Relaxed point defects in HgBe5CuAlTe8 (P-42m)

Each is one defect in a periodic cell, named by the atoms that it adds and removes. Nearby atoms may have rearranged, and its site needn't be the most stable one. Unless it was free, the lattice is the bulk crystal's, which may come from another functional.

One interstitial H atom (Al4Be20Cu4HHg4Te32, charge +1), relaxed in r2SCAN:
65
Lattice="11.7335 0 0 0 11.7335 0 0 0 11.7371" pbc="T T T"
Be 2.907 2.939 0.036
Be 8.773 2.968 0.044
Be 2.927 8.819 0.032
Be 8.778 8.822 0.027
Te 1.546 1.61 1.61
Te 7.418 1.621 1.606
Te 4.243 4.312 1.594
Te 10.125 4.316 1.608
Te 1.554 7.48 1.594
Te 7.42 7.483 1.598
Te 4.263 10.186 1.595
Te 10.111 10.19 1.591
Be 2.914 0.035 2.937
Be 5.827 2.964 2.943
Be 2.906 5.901 2.947
Be 8.766 5.9 2.945
Be 5.837 8.828 2.946
Be 11.652 8.797 2.917
Be 8.765 0.031 2.95
Be 11.7 2.958 2.959
Te 4.438 1.429 4.328
Te 10.289 1.438 4.342
Te 1.402 4.471 4.332
Te 7.268 4.461 4.318
Te 4.442 7.294 4.318
Te 10.298 7.291 4.321
Te 1.415 10.274 4.298
Te 7.271 10.335 4.323
H 1.285 0.793 5.638
Al 3.009 3.041 5.84
Al 8.793 8.822 5.848
Cu 5.871 0.018 5.872
Al 8.762 2.958 5.881
Cu 5.888 5.898 5.867
Cu 11.727 5.888 5.874
Al 2.941 8.78 5.888
Cu 0.033 11.721 5.907
Te 7.26 1.446 7.431
Te 4.465 4.506 7.445
Te 10.267 4.497 7.412
Te 1.402 7.301 7.43
Te 7.285 7.333 7.419
Te 4.442 10.327 7.409
Te 10.312 10.343 7.432
Te 1.469 1.539 7.486
Be 8.778 0.051 8.806
Be 5.85 2.956 8.817
Be 11.591 3.025 8.847
Be 2.922 5.904 8.809
Be 8.774 5.913 8.811
Be 5.847 8.816 8.804
Be 11.731 8.809 8.812
Be 2.972 11.7 8.83
Te 1.592 4.254 10.119
Te 7.466 4.279 10.142
Te 1.604 10.134 10.139
Te 7.475 10.138 10.121
Te 4.259 1.602 10.174
Te 10.112 1.611 10.19
Te 4.264 7.477 10.177
Te 10.13 7.484 10.17
Hg 0.007 5.851 11.711
Hg 5.88 5.853 11.724
Hg 0.021 11.718 11.714
Hg 5.906 11.717 11.715

One interstitial H atom (Al4Be20Cu4HHg4Te32, charge -1), loosely relaxed in r2SCAN:
65
Lattice="11.7335 0 0 0 11.7335 0 0 0 11.7371" pbc="T T T"
Be 2.969 2.948 0.024
Be 3.026 8.741 0.026
Be 8.823 8.789 0.011
Hg 5.841 11.584 0.058
Te 7.474 1.567 1.556
Te 1.532 1.704 1.595
Te 4.314 4.303 1.596
Te 10.088 4.314 1.566
Te 1.588 7.447 1.582
Te 7.47 7.446 1.582
Te 4.246 10.076 1.629
Te 10.167 10.152 1.592
Be 8.819 0.011 2.947
Be 5.95 2.967 2.905
Be 11.674 3.024 2.914
Be 2.947 5.895 2.944
Be 8.809 5.896 2.943
Be 0.019 8.813 2.946
Be 5.851 8.776 2.886
Be 2.456 0.732 3.631
Te 4.677 1.433 4.302
Te 10.344 1.411 4.327
Te 1.416 4.495 4.274
Te 7.337 4.453 4.33
Te 4.483 7.257 4.331
Te 10.345 7.278 4.318
Te 7.326 10.263 4.298
Te 1.414 10.299 4.374
H 1.812 1.563 4.583
Al 2.755 2.642 5.61
Al 8.826 2.908 5.87
Cu 5.832 5.766 5.897
Cu 0.027 5.857 5.876
Al 2.964 8.789 5.862
Al 8.801 8.751 5.869
Cu 5.961 11.657 5.892
Cu 11.678 11.657 5.938
Te 4.343 4.303 7.323
Te 7.319 1.399 7.433
Te 10.343 4.424 7.418
Te 7.276 7.233 7.405
Te 1.448 7.277 7.415
Te 4.469 10.3 7.423
Te 1.39 1.336 7.5
Te 10.273 10.253 7.458
Be 5.807 2.912 8.749
Be 2.988 5.805 8.729
Be 0.017 2.901 8.819
Be 8.815 5.847 8.785
Be 0.016 8.767 8.809
Be 5.884 8.767 8.789
Be 2.954 11.718 8.837
Be 8.811 11.719 8.827
Te 1.647 4.242 10.118
Te 7.481 4.211 10.08
Te 4.302 7.398 10.119
Te 1.66 10.069 10.147
Te 7.485 10.103 10.137
Te 4.307 1.554 10.204
Te 10.182 1.554 10.188
Te 10.163 7.424 10.17
Be 8.801 2.908 11.723
Hg 0.063 5.804 11.716
Hg 5.944 5.825 11.684
Hg 0.117 11.675 11.736

One interstitial H atom (Al8Be40Cu8HHg8Te64, atomic moments summing to 0.7 μB), relaxed in r2SCAN:
129
Lattice="-11.7335 -11.7335 0 11.7335 -11.7335 0 0 -11.7335 11.7371" pbc="T T T"
Be 2.923 -20.547 0.012
Hg 5.859 -17.577 0.029
Be 2.938 -14.706 0.039
Be 8.799 -14.672 0.011
Hg 0.002 -11.701 0.016
Hg 5.884 -11.722 0.035
Be -2.97 -8.798 0.039
Be 2.938 -8.797 0.029
Hg -0.017 -5.816 0.04
Te -1.61 -19.168 1.531
Te -7.424 -13.352 1.53
Te 1.599 -21.883 1.613
Te 4.277 -19.207 1.598
Te -4.258 -16.001 1.572
Te 1.595 -16.029 1.621
Te 7.472 -16.014 1.615
Te -1.587 -13.333 1.587
Te 4.285 -13.341 1.605
Te 10.156 -13.324 1.587
Te -4.279 -10.153 1.622
Te 1.606 -10.145 1.617
Te 7.477 -10.131 1.608
Te -1.592 -7.462 1.604
Te 4.297 -7.449 1.595
Te 1.617 -4.27 1.611
Be -0.029 -20.491 2.9
Be -2.938 -17.602 2.922
Be -5.858 -14.675 2.924
Be -8.752 -11.777 2.903
Be 8.792 -11.754 2.943
Be -0.007 -2.948 2.941
Be -5.863 -20.534 2.953
Be 5.857 -20.549 2.963
Be -8.795 -17.612 2.955
Be 2.925 -17.629 2.963
Be 8.793 -17.619 2.964
Be -0.005 -14.676 2.951
Be 5.866 -14.686 2.962
Be -2.935 -11.754 2.953
Be 2.934 -11.751 2.957
Be -0.001 -8.808 2.955
Te 1.465 -24.926 4.293
Te 4.456 -22.098 4.298
Te -1.457 -22.004 4.294
Te -4.446 -19.009 4.318
Te 1.365 -19.01 4.303
Te 7.271 -19.028 4.333
Te -7.277 -16.18 4.318
Te -1.438 -16.186 4.318
Te 4.437 -16.195 4.33
Te 10.313 -16.181 4.325
Te -4.454 -13.169 4.321
Te 1.411 -13.159 4.325
Te 7.282 -13.154 4.324
Te -1.426 -10.32 4.324
Te 4.445 -10.312 4.325
Te 1.418 -7.288 4.328
H 1.432 -22.028 5.018
Cu 0.358 -23.108 5.723
Al 2.647 -20.818 5.751
Cu 0.003 -29.322 5.874
Al -2.904 -26.367 5.871
Cu -5.865 -23.454 5.872
Al -8.803 -20.534 5.876
Al -2.946 -20.508 5.886
Al 8.793 -20.539 5.871
Cu -5.865 -17.589 5.874
Cu -0.025 -17.591 5.878
Cu 5.822 -17.635 5.901
Al -8.774 -14.675 5.886
Al -2.942 -14.674 5.873
Al 2.926 -14.672 5.871
Cu -5.869 -11.747 5.876
Cu -0.006 -11.729 5.873
Te -1.308 -24.775 7.302
Te 4.332 -19.135 7.308
Te 1.428 -27.912 7.421
Te 7.275 -22.053 7.413
Te -4.447 -22.04 7.422
Te -7.284 -19.018 7.418
Te 10.316 -19.023 7.413
Te -4.448 -16.186 7.433
Te 1.414 -16.191 7.415
Te 7.288 -16.178 7.389
Te -1.424 -13.16 7.417
Te 4.447 -13.152 7.411
Te 1.416 -10.319 7.421
Te 4.453 -24.891 7.453
Te -1.42 -19.021 7.452
Te 1.419 -22.05 7.767
Be 5.806 -20.522 8.738
Be 2.944 -17.667 8.738
Be 0.011 -26.36 8.753
Be -2.892 -23.459 8.751
Be -5.882 -20.54 8.804
Be -8.803 -17.62 8.802
Be -2.947 -17.613 8.816
Be 8.788 -17.608 8.773
Be -5.869 -14.686 8.817
Be -0.008 -14.682 8.792
Be 5.865 -14.68 8.774
Be 2.928 -11.752 8.793
Be -2.945 -11.747 8.788
Be -0.011 -8.809 8.796
Be 2.979 -23.543 8.937
Be -0.066 -20.492 8.943
Te -1.601 -27.711 10.084
Te -4.253 -25.055 10.098
Te -7.477 -21.883 10.141
Te 10.121 -21.887 10.133
Te 7.422 -19.196 10.111
Te 4.261 -16.037 10.096
Te 1.575 -13.336 10.148
Te 1.58 -30.934 10.155
Te 4.263 -27.762 10.155
Te 1.583 -25.105 10.214
Te 7.45 -25.065 10.163
Te -1.649 -21.877 10.199
Te 4.295 -21.875 10.192
Te -4.303 -19.196 10.169
Te 1.585 -19.162 10.209
Te -1.606 -16.013 10.15
Hg 0.006 -35.165 11.731
Hg -5.867 -29.302 11.717
Hg -0.003 -29.267 11.698
Be -2.923 -26.39 11.71
Hg -5.829 -23.442 11.698
Be 8.777 -20.527 11.704
Be 2.941 -14.692 11.705
